Relaxed structures from a DFT study of these cases:
- MoOCl4 adsorbed on a full inhibitor layer of butanethiol (bound by BuSH → C4H9* + S* + ½ H2; 2.7 per nm²) on bare W(110)
- the reaction MoOCl4 → MoOCl3* + Cl* at a full inhibitor layer of butanethiol (bound by BuSH → C4H9* + S* + ½ H2; 2.7 per nm²) on bare W(110)
- MoOCl4 adsorbed on a full inhibitor layer of butanethiol (bound by BuSH → C4H9* + S* + ½ H2; 2.7 per nm²), less one molecule per cell, on bare W(110)
- the reaction MoOCl4 → MoOCl3* + Cl* at a full inhibitor layer of butanethiol (bound by BuSH → C4H9* + S* + ½ H2; 2.7 per nm²), less one molecule per cell, on bare W(110)

They can include metastable forms and reference structures, such as a clean host or a free molecule. Learned potentials proposed many of the starting structures, and made any amorphous part.

A slab (C16H36S4W84), relaxed in r2SCAN+rVV10 with the first 42 atoms held:
140
Lattice="12.9382 0 0 -5.9863 11.47 0 0 0 25" pbc="T T F"
W 3.862 0.273 6
W 11.586 0.819 6
W 6.373 1.365 6
W 1.159 1.912 6
W 8.883 2.458 6
W 3.669 3.004 6
W -1.545 3.55 6
W 6.179 4.096 6
W 0.965 4.643 6
W 8.69 5.189 6
W 3.476 5.735 6
W -1.738 6.281 6
W 5.986 6.827 6
W 0.772 7.374 6
W 8.497 7.92 6
W 3.283 8.466 6
W -1.931 9.012 6
W 5.793 9.558 6
W 0.579 10.104 6
W -4.635 10.651 6
W 3.09 11.197 6
W 0 0 8.235
W 7.724 0.546 8.235
W 2.51 1.092 8.235
W 10.235 1.639 8.235
W 5.021 2.185 8.235
W -0.193 2.731 8.235
W 7.531 3.277 8.235
W 2.317 3.823 8.235
W 10.042 4.37 8.235
W 4.828 4.916 8.235
W -0.386 5.462 8.235
W 7.338 6.008 8.235
W 2.124 6.554 8.235
W -3.09 7.101 8.235
W 4.635 7.647 8.235
W -0.579 8.193 8.235
W 7.145 8.739 8.235
W 1.931 9.285 8.235
W -3.283 9.832 8.235
W 4.441 10.378 8.235
W -0.772 10.924 8.235
W -1.548 3.551 10.405
W 3.881 0.263 10.456
W 11.59 0.82 10.488
W 6.368 1.358 10.466
W 1.163 1.909 10.468
W 8.879 2.453 10.475
W 3.664 2.977 10.491
W 6.184 4.103 10.487
W 0.981 4.636 10.481
W 8.7 5.198 10.468
W 3.464 5.731 10.497
W -1.738 6.286 10.495
W 5.971 6.841 10.459
W 0.771 7.366 10.471
W 8.477 7.921 10.469
W 3.264 8.47 10.456
W -1.934 9.006 10.472
W 5.794 9.569 10.488
W 0.586 10.098 10.456
W -4.639 10.666 10.501
W 3.099 11.206 10.472
W 7.767 0.518 12.638
W -0.242 2.781 12.584
W 7.535 3.227 12.636
W 10.032 4.33 12.612
W 4.803 4.863 12.597
W 1.913 9.197 12.59
W -3.328 9.807 12.649
W -0.789 10.914 12.634
W 0.074 0.008 12.732
W 2.625 1.096 12.667
W 10.255 1.624 12.689
W 5.068 2.191 12.739
W 2.299 3.842 12.746
W -0.444 5.445 12.66
W 7.356 6.064 12.688
W 2.106 6.507 12.712
W -3.113 7.143 12.693
W 4.62 7.695 12.651
W -0.563 8.252 12.679
W 7.162 8.776 12.684
W 4.431 10.377 12.659
C 9.437 0.331 14.36
C 4.365 0.858 14.435
S 1.081 1.953 14.371
S 8.458 4.637 14.398
S 5.572 6.301 14.387
S -1.45 6.834 14.417
C -4.982 9.869 14.472
H 8.333 0.219 14.627
H 10.625 2.212 14.63
H -3.85 10.007 14.636
H 5.529 2.778 14.652
H 2.86 4.385 14.711
C 2.219 5.326 14.656
H 3.87 10.794 14.675
H -5.358 10.894 14.747
H -1.122 11.347 14.703
H 3.315 0.678 14.751
H 2.995 6.046 14.969
C 10.045 1.422 15.234
C 4.95 1.986 15.272
H 0.315 4.618 15.428
H 7.927 7.98 15.54
H 6.42 8.88 15.628
H 9.248 2.024 15.682
H 4.137 2.576 15.704
C 7.511 8.985 15.655
H 11.759 0.27 15.777
H 6.763 1.012 15.849
C 1.17 5.22 15.757
H 0.774 6.221 15.963
C 11.025 0.909 16.281
C 5.942 1.547 16.34
H 6.983 3.44 16.515
H 11.583 1.752 16.698
H 2.118 3.618 16.827
H 5.439 0.821 16.989
C 1.728 4.62 17.046
C 7.935 9.558 17.008
H -3.913 9.677 17.019
H 3.802 10.737 16.995
H -5.428 10.563 17.126
C 6.469 2.718 17.154
C 10.321 0.137 17.389
H 2.582 5.219 17.385
H 5.652 3.243 17.657
H -0.169 3.923 17.819
H 9.594 0.768 17.905
H 7.172 2.383 17.919
C 0.678 4.532 18.144
H 7.969 7.68 18.085
H 6.415 8.505 18.142
H 5.051 11.247 18.129
C 7.497 8.662 18.159
H 0.291 5.523 18.395
H 1.081 4.088 19.056
H 7.761 9.093 19.126

A slab (C12Cl4H27MoOS3W84), relaxed in r2SCAN+rVV10 with the first 42 atoms held:
132
Lattice="12.9382 0 0 -5.9863 11.47 0 0 0 25" pbc="T T F"
W 3.862 0.273 6
W 11.586 0.819 6
W 6.373 1.365 6
W 1.159 1.912 6
W 8.883 2.458 6
W 3.669 3.004 6
W -1.545 3.55 6
W 6.179 4.096 6
W 0.965 4.643 6
W 8.69 5.189 6
W 3.476 5.735 6
W -1.738 6.281 6
W 5.986 6.827 6
W 0.772 7.374 6
W 8.497 7.92 6
W 3.283 8.466 6
W -1.931 9.012 6
W 5.793 9.558 6
W 0.579 10.104 6
W -4.635 10.651 6
W 3.09 11.197 6
W 0 0 8.235
W 7.724 0.546 8.235
W 2.51 1.092 8.235
W 10.235 1.639 8.235
W 5.021 2.185 8.235
W -0.193 2.731 8.235
W 7.531 3.277 8.235
W 2.317 3.823 8.235
W 10.042 4.37 8.235
W 4.828 4.916 8.235
W -0.386 5.462 8.235
W 7.338 6.008 8.235
W 2.124 6.554 8.235
W -3.09 7.101 8.235
W 4.635 7.647 8.235
W -0.579 8.193 8.235
W 7.145 8.739 8.235
W 1.931 9.285 8.235
W -3.283 9.832 8.235
W 4.441 10.378 8.235
W -0.772 10.924 8.235
W -1.543 3.533 10.419
W 5.966 6.828 10.438
W 0.574 10.113 10.45
W 3.867 0.259 10.474
W 11.588 0.824 10.477
W 6.393 1.384 10.481
W 1.166 1.904 10.472
W 8.888 2.455 10.513
W 3.661 3.011 10.464
W 6.162 4.102 10.481
W 0.973 4.639 10.464
W 8.68 5.198 10.472
W 3.472 5.755 10.473
W -1.742 6.281 10.502
W 0.776 7.373 10.477
W 8.495 7.924 10.479
W 3.279 8.473 10.476
W -1.949 8.997 10.482
W 5.8 9.557 10.465
W -4.621 10.658 10.495
W 3.105 11.208 10.489
W 5.009 2.215 12.626
W -0.252 2.727 12.614
W 2.342 3.88 12.604
W 10.15 4.319 12.597
W -0.39 5.468 12.647
W 7.308 6.06 12.62
W 4.645 7.668 12.647
W -0.556 8.24 12.637
W 7.131 8.713 12.628
W 1.954 9.252 12.622
W 4.485 10.408 12.642
W -0.774 10.879 12.597
W -5.93 11.444 12.636
W 7.69 0.493 12.671
W 2.553 1.109 12.726
W 7.603 3.328 12.73
W 4.865 4.891 12.728
W 2.139 6.553 12.716
W -3.119 7.048 12.745
W -3.302 9.82 12.743
W 10.298 1.571 12.816
O 8.463 1.897 13.978
S 8.672 5.069 14.338
S 1.334 2.503 14.36
S -1.306 6.885 14.425
C 2.901 7.899 14.383
C -5.042 9.967 14.381
C 10.372 0.126 14.677
Mo 6.451 1.989 14.737
H 1.939 5.897 14.667
H 4.002 7.943 14.668
H 2.54 8.916 14.688
H 7.255 9.105 14.736
H -2.769 9.941 14.667
H 4.772 10.529 14.712
H -5.65 10.87 14.674
H 9.348 0.062 15.046
Cl 4.095 1.354 15.033
Cl 0.852 11.031 14.959
Cl 5.415 4.317 15.082
C 2.206 6.861 15.249
C -3.779 9.993 15.238
H 12.235 0.881 15.556
H 1.233 7.243 15.565
C 11.157 0.9 15.743
H 10.871 1.959 15.688
H -3.685 10.976 15.707
H -3.745 7.916 15.796
H 4.054 6.191 16.111
C -3.682 8.892 16.288
H 2.482 4.294 16.416
C 3.031 6.383 16.44
H -1.523 8.956 16.453
H 4.796 9.718 16.756
H -4.556 8.973 16.944
Cl 7.123 2.347 16.987
C 2.455 5.143 17.103
H 3.078 7.217 17.15
C -2.401 9.01 17.101
C 10.865 0.392 17.159
H 6.404 10.319 17.17
H 9.792 0.486 17.355
H 1.417 5.301 17.407
C 5.337 10.428 17.388
H -2.362 9.961 17.636
H -2.327 8.204 17.832
H 11.368 1.055 17.87
H 3.032 4.871 17.988
H 5.18 10.121 18.423

A slab (C12Cl4H27MoOS3W84), relaxed in r2SCAN+rVV10 with the first 42 atoms held:
132
Lattice="12.9382 0 0 -5.9863 11.47 0 0 0 25" pbc="T T F"
W 3.862 0.273 6
W 11.586 0.819 6
W 6.373 1.365 6
W 1.159 1.912 6
W 8.883 2.458 6
W 3.669 3.004 6
W -1.545 3.55 6
W 6.179 4.096 6
W 0.965 4.643 6
W 8.69 5.189 6
W 3.476 5.735 6
W -1.738 6.281 6
W 5.986 6.827 6
W 0.772 7.374 6
W 8.497 7.92 6
W 3.283 8.466 6
W -1.931 9.012 6
W 5.793 9.558 6
W 0.579 10.104 6
W -4.635 10.651 6
W 3.09 11.197 6
W 0 0 8.235
W 7.724 0.546 8.235
W 2.51 1.092 8.235
W 10.235 1.639 8.235
W 5.021 2.185 8.235
W -0.193 2.731 8.235
W 7.531 3.277 8.235
W 2.317 3.823 8.235
W 10.042 4.37 8.235
W 4.828 4.916 8.235
W -0.386 5.462 8.235
W 7.338 6.008 8.235
W 2.124 6.554 8.235
W -3.09 7.101 8.235
W 4.635 7.647 8.235
W -0.579 8.193 8.235
W 7.145 8.739 8.235
W 1.931 9.285 8.235
W -3.283 9.832 8.235
W 4.441 10.378 8.235
W -0.772 10.924 8.235
W 3.645 3.003 10.449
W -1.548 3.542 10.409
W 5.973 6.829 10.438
W 5.794 9.538 10.448
W 3.856 0.267 10.457
W 11.592 0.809 10.47
W 6.384 1.367 10.484
W 1.159 1.914 10.454
W 8.873 2.439 10.516
W 6.175 4.099 10.485
W 0.967 4.645 10.454
W 8.683 5.195 10.475
W 3.476 5.751 10.471
W -1.741 6.297 10.518
W 0.771 7.383 10.502
W 8.499 7.92 10.494
W 3.277 8.465 10.47
W -1.953 8.991 10.523
W 0.597 10.114 10.474
W -4.623 10.646 10.51
W 3.105 11.197 10.466
W 4.938 2.209 12.591
W -0.221 2.759 12.616
W 2.32 3.86 12.579
W 10.061 4.273 12.591
W -0.417 5.46 12.641
W 7.272 6.016 12.626
W 4.645 7.657 12.637
W 4.455 10.385 12.613
W -0.761 10.944 12.584
W 6.935 11.461 12.576
W 2.5 1.063 12.728
W 10.314 1.606 12.707
W 4.844 4.896 12.668
W 2.139 6.545 12.71
W -0.589 8.239 12.712
W 7.133 8.716 12.668
W 1.949 9.256 12.654
W 7.751 0.562 12.773
W 7.565 3.29 12.751
W -3.121 7.045 12.781
W -3.395 9.817 12.825
O 7.501 1.95 14.297
S 1.364 2.49 14.37
S 8.653 5.085 14.366
S -1.33 6.751 14.449
C 2.975 7.812 14.393
C 9.711 0.237 14.45
H 10.705 2.269 14.56
H 1.863 5.871 14.626
Mo 5.78 0.96 14.662
H 4.073 7.838 14.68
H 2.644 8.83 14.709
H 7.096 8.829 14.665
C -4.804 9.316 14.694
H 4.292 10.769 14.72
H 8.682 0.033 14.806
Cl 0.171 9.752 14.789
Cl 4.978 3.394 14.889
Cl -2.673 11.333 14.852
H -5.048 10.31 15.094
C 10.266 1.417 15.224
C 2.264 6.768 15.24
H 8.966 7.486 15.49
H 12.236 0.667 15.621
H 9.441 1.938 15.717
H 1.352 7.195 15.666
H 4.061 5.772 15.837
C -4.115 8.523 15.806
H -3.115 8.926 15.993
C 11.401 1.098 16.188
H -0.79 3.132 16.27
C 3.145 6.139 16.312
H 2.177 4.206 16.395
H 11.055 0.323 16.88
H 7.02 8.126 16.905
Cl 5.778 0.815 17.049
C -1.084 2.332 16.954
H 3.446 6.939 16.998
C 2.45 5.02 17.069
C 8.019 8.534 17.104
H 7.874 9.57 17.43
H -0.227 2.107 17.591
H 11.048 2.71 17.587
H 1.539 5.379 17.554
H 3.103 4.605 17.838
H 8.842 6.691 17.89
C 8.697 7.727 18.204
H -3.26 8.143 18.442
H 8.103 7.72 19.119

A slab (C12Cl4H27MoOS3W84), relaxed in r2SCAN+rVV10 with the first 42 atoms held:
132
Lattice="12.9382 0 0 -5.9863 11.47 0 0 0 25" pbc="T T F"
W 3.862 0.273 6
W 11.586 0.819 6
W 6.373 1.365 6
W 1.159 1.912 6
W 8.883 2.458 6
W 3.669 3.004 6
W -1.545 3.55 6
W 6.179 4.096 6
W 0.965 4.643 6
W 8.69 5.189 6
W 3.476 5.735 6
W -1.738 6.281 6
W 5.986 6.827 6
W 0.772 7.374 6
W 8.497 7.92 6
W 3.283 8.466 6
W -1.931 9.012 6
W 5.793 9.558 6
W 0.579 10.104 6
W -4.635 10.651 6
W 3.09 11.197 6
W 0 0 8.235
W 7.724 0.546 8.235
W 2.51 1.092 8.235
W 10.235 1.639 8.235
W 5.021 2.185 8.235
W -0.193 2.731 8.235
W 7.531 3.277 8.235
W 2.317 3.823 8.235
W 10.042 4.37 8.235
W 4.828 4.916 8.235
W -0.386 5.462 8.235
W 7.338 6.008 8.235
W 2.124 6.554 8.235
W -3.09 7.101 8.235
W 4.635 7.647 8.235
W -0.579 8.193 8.235
W 7.145 8.739 8.235
W 1.931 9.285 8.235
W -3.283 9.832 8.235
W 4.441 10.378 8.235
W -0.772 10.924 8.235
W -1.543 3.533 10.419
W 5.965 6.828 10.439
W 0.573 10.113 10.45
W 3.867 0.259 10.474
W 11.588 0.824 10.476
W 6.394 1.384 10.481
W 1.167 1.904 10.472
W 8.888 2.454 10.513
W 3.662 3.011 10.465
W 6.162 4.102 10.482
W 0.974 4.639 10.464
W 8.68 5.198 10.473
W 3.472 5.755 10.473
W -1.742 6.281 10.503
W 0.776 7.373 10.477
W 8.495 7.924 10.479
W 3.279 8.474 10.476
W -1.949 8.997 10.482
W 5.8 9.556 10.465
W -4.621 10.657 10.494
W 3.105 11.208 10.489
W 5.009 2.217 12.626
W -0.252 2.726 12.614
W 2.343 3.88 12.604
W 10.151 4.32 12.597
W -0.389 5.469 12.648
W 7.308 6.061 12.62
W 4.644 7.668 12.647
W -0.556 8.24 12.637
W 7.131 8.714 12.629
W 1.954 9.251 12.621
W 4.485 10.409 12.643
W -0.774 10.879 12.597
W -5.931 11.443 12.636
W 7.689 0.493 12.672
W 2.551 1.11 12.724
W 7.604 3.328 12.73
W 4.864 4.891 12.728
W 2.139 6.553 12.717
W -3.118 7.048 12.746
W -3.302 9.819 12.744
W 10.298 1.572 12.815
O 8.462 1.897 13.977
S 8.672 5.069 14.339
S 1.335 2.505 14.359
S -1.307 6.885 14.426
C 2.901 7.901 14.382
C -5.042 9.967 14.382
C 10.371 0.124 14.677
Mo 6.452 1.995 14.738
H 1.942 5.897 14.667
H 4.002 7.946 14.667
H 2.537 8.917 14.685
H 7.256 9.105 14.738
H -2.768 9.946 14.665
H 4.771 10.527 14.712
H -5.65 10.87 14.673
H 9.347 0.061 15.046
Cl 4.098 1.36 15.033
Cl 0.85 11.036 14.96
Cl 5.417 4.323 15.082
C 2.208 6.861 15.249
C -3.778 9.997 15.238
H 12.234 0.878 15.556
H 1.234 7.241 15.566
C 11.156 0.899 15.743
H 10.872 1.958 15.685
H -3.686 10.981 15.704
H -3.736 7.921 15.801
H 4.061 6.204 16.111
C -3.677 8.898 16.29
H 2.509 4.29 16.404
C 3.035 6.384 16.439
H -1.518 8.965 16.452
H 4.781 9.719 16.758
H -4.55 8.978 16.946
Cl 7.134 2.356 16.985
C 2.471 5.136 17.095
C -2.395 9.023 17.101
C 10.862 0.394 17.159
H 3.074 7.216 17.153
H 6.393 10.312 17.171
H 9.789 0.492 17.354
H 1.431 5.28 17.398
C 5.326 10.427 17.39
H -2.357 9.978 17.63
H -2.319 8.223 17.837
H 11.368 1.054 17.869
H 3.05 4.866 17.979
H 5.167 10.123 18.425

A slab (C12H27S3W84), relaxed in r2SCAN+rVV10 with the first 42 atoms held:
126
Lattice="12.9382 0 0 -5.9863 11.47 0 0 0 25" pbc="T T F"
W 3.862 0.273 6
W 11.586 0.819 6
W 6.373 1.365 6
W 1.159 1.912 6
W 8.883 2.458 6
W 3.669 3.004 6
W -1.545 3.55 6
W 6.179 4.096 6
W 0.965 4.643 6
W 8.69 5.189 6
W 3.476 5.735 6
W -1.738 6.281 6
W 5.986 6.827 6
W 0.772 7.374 6
W 8.497 7.92 6
W 3.283 8.466 6
W -1.931 9.012 6
W 5.793 9.558 6
W 0.579 10.104 6
W -4.635 10.651 6
W 3.09 11.197 6
W 0 0 8.235
W 7.724 0.546 8.235
W 2.51 1.092 8.235
W 10.235 1.639 8.235
W 5.021 2.185 8.235
W -0.193 2.731 8.235
W 7.531 3.277 8.235
W 2.317 3.823 8.235
W 10.042 4.37 8.235
W 4.828 4.916 8.235
W -0.386 5.462 8.235
W 7.338 6.008 8.235
W 2.124 6.554 8.235
W -3.09 7.101 8.235
W 4.635 7.647 8.235
W -0.579 8.193 8.235
W 7.145 8.739 8.235
W 1.931 9.285 8.235
W -3.283 9.832 8.235
W 4.441 10.378 8.235
W -0.772 10.924 8.235
W -1.54 3.546 10.42
W 5.971 6.842 10.429
W 3.877 0.248 10.454
W 11.591 0.825 10.471
W 6.379 1.376 10.469
W 1.17 1.9 10.478
W 8.875 2.46 10.486
W 3.671 2.993 10.473
W 6.18 4.106 10.482
W 0.971 4.632 10.473
W 8.681 5.2 10.483
W 3.471 5.736 10.479
W -1.75 6.277 10.509
W 0.772 7.367 10.492
W 8.489 7.922 10.484
W 3.273 8.468 10.475
W -1.949 8.989 10.492
W 5.799 9.565 10.466
W 0.579 10.115 10.467
W -4.628 10.654 10.491
W 3.088 11.199 10.478
W 2.595 1.091 12.637
W 5.067 2.194 12.623
W -0.249 2.753 12.635
W 10.077 4.261 12.628
W 4.813 4.883 12.61
W 7.26 6.052 12.647
W 4.627 7.681 12.644
W 7.121 8.718 12.633
W 4.453 10.431 12.631
W -0.748 10.929 12.592
W 7.768 0.537 12.687
W 10.251 1.627 12.659
W 7.522 3.29 12.69
W 2.346 3.827 12.651
W -0.419 5.455 12.662
W 2.132 6.534 12.721
W -3.143 7.061 12.739
W -0.573 8.246 12.662
W 1.911 9.228 12.654
W -3.313 9.821 12.74
W -5.955 11.463 12.685
C 9.533 0.392 14.417
S 1.379 2.274 14.369
S 8.568 4.977 14.363
S -1.374 6.861 14.424
C 2.965 7.818 14.386
C -5.045 9.995 14.398
H 3.948 10.801 14.595
H 8.421 0.241 14.65
H 1.725 5.968 14.661
H 4.059 7.957 14.663
H 2.507 8.812 14.685
H -2.769 9.954 14.665
H 7.254 10.883 14.701
H 7.273 9.13 14.766
C -3.769 10.05 15.24
C 2.376 6.719 15.258
H 11.147 1.293 15.537
C 10.059 1.2 15.624
H 9.65 2.213 15.575
H 3.18 6.081 15.631
H -3.66 11.052 15.664
H -3.784 7.995 15.859
H 0.698 7.848 15.961
C -3.687 8.981 16.325
C 1.473 7.202 16.385
H 0.246 5.418 16.495
H -1.527 8.974 16.453
H 3.77 9.911 16.529
H 5.342 10.6 16.936
C 9.708 0.576 16.979
H -4.549 9.107 16.99
H 8.619 0.571 17.104
H 2.079 7.824 17.053
C -2.39 9.074 17.115
C 0.847 6.049 17.155
C 4.273 10.639 17.17
H 1.614 5.42 17.612
H -2.311 10.035 17.629
H 10.106 1.235 17.757
H 0.194 6.416 17.948
H -2.329 8.282 17.863
H 4.143 10.301 18.2

A slab (C12Cl4H27MoOS3W84), relaxed in r2SCAN+rVV10 with the first 42 atoms held:
132
Lattice="12.9382 0 0 -5.9863 11.47 0 0 0 25" pbc="T T F"
W 3.862 0.273 6
W 11.586 0.819 6
W 6.373 1.365 6
W 1.159 1.912 6
W 8.883 2.458 6
W 3.669 3.004 6
W -1.545 3.55 6
W 6.179 4.096 6
W 0.965 4.643 6
W 8.69 5.189 6
W 3.476 5.735 6
W -1.738 6.281 6
W 5.986 6.827 6
W 0.772 7.374 6
W 8.497 7.92 6
W 3.283 8.466 6
W -1.931 9.012 6
W 5.793 9.558 6
W 0.579 10.104 6
W -4.635 10.651 6
W 3.09 11.197 6
W 0 0 8.235
W 7.724 0.546 8.235
W 2.51 1.092 8.235
W 10.235 1.639 8.235
W 5.021 2.185 8.235
W -0.193 2.731 8.235
W 7.531 3.277 8.235
W 2.317 3.823 8.235
W 10.042 4.37 8.235
W 4.828 4.916 8.235
W -0.386 5.462 8.235
W 7.338 6.008 8.235
W 2.124 6.554 8.235
W -3.09 7.101 8.235
W 4.635 7.647 8.235
W -0.579 8.193 8.235
W 7.145 8.739 8.235
W 1.931 9.285 8.235
W -3.283 9.832 8.235
W 4.441 10.378 8.235
W -0.772 10.924 8.235
W 3.875 0.271 10.448
W -1.549 3.543 10.441
W 0.567 10.097 10.447
W 11.603 0.822 10.478
W 6.389 1.38 10.486
W 1.169 1.911 10.474
W 8.913 2.453 10.452
W 3.683 3.018 10.487
W 6.167 4.102 10.476
W 0.973 4.63 10.454
W 8.673 5.192 10.491
W 3.465 5.74 10.486
W -1.75 6.28 10.487
W 5.962 6.823 10.459
W 0.776 7.37 10.487
W 8.481 7.923 10.475
W 3.286 8.474 10.475
W -1.953 8.999 10.473
W 5.804 9.56 10.471
W -4.626 10.656 10.485
W 3.101 11.191 10.505
W 7.686 0.5 12.604
W 2.571 1.113 12.606
W -0.255 2.746 12.63
W 10.118 4.342 12.638
W -0.377 5.463 12.647
W 4.629 7.71 12.631
W -0.602 8.198 12.637
W 7.128 8.682 12.632
W -0.786 10.882 12.58
W 0.065 0.01 12.667
W 7.58 3.249 12.681
W 2.299 3.866 12.655
W 4.8 4.91 12.737
W 7.332 6.017 12.686
W 2.11 6.577 12.651
W -3.13 7.109 12.705
W 1.905 9.251 12.688
W -3.306 9.84 12.729
W 4.506 10.414 12.666
W 10.275 1.572 12.793
W 5.025 2.243 12.76
O 8.495 1.844 13.858
S 1.362 2.281 14.349
S -1.398 6.799 14.42
C 2.847 7.806 14.424
C -5.02 9.987 14.378
S 8.517 4.845 14.457
H 2.649 8.889 14.645
H -2.738 10.035 14.624
Cl 0.814 10.724 14.619
C 10.323 0.104 14.677
H 3.965 7.8 14.654
H 7.314 9.107 14.746
H 4.749 10.516 14.73
H -5.664 10.861 14.684
Mo 6.392 3.648 14.85
H 9.286 0.03 15.01
Cl 4.723 1.881 15.199
Cl 4.705 5.223 15.214
C -3.742 10.07 15.213
H 2.206 5.98 15.471
H 12.131 0.966 15.565
C 2.151 7.068 15.591
H 1.089 7.326 15.552
H -3.665 11.071 15.649
H 10.685 1.936 15.731
C 11.055 0.903 15.757
H -3.679 8.009 15.812
C -3.594 8.994 16.282
H -1.429 9.041 16.339
H 5.128 9.69 16.677
Cl 7.373 2.856 16.847
H 3.787 7.254 16.988
C 2.713 7.466 16.956
H -4.434 9.089 16.978
C -2.274 9.123 17.028
H 2.604 8.551 17.076
C 10.815 0.331 17.159
H 6.58 10.53 17.234
H 9.736 0.258 17.333
C 5.497 10.45 17.373
H -2.2 10.089 17.533
H -2.169 8.338 17.777
H 11.196 1.047 17.894
H 2.136 5.656 17.995
C 2.002 6.736 18.086
H 0.929 6.942 18.068
H 5.321 10.071 18.381
H 2.386 7.041 19.061
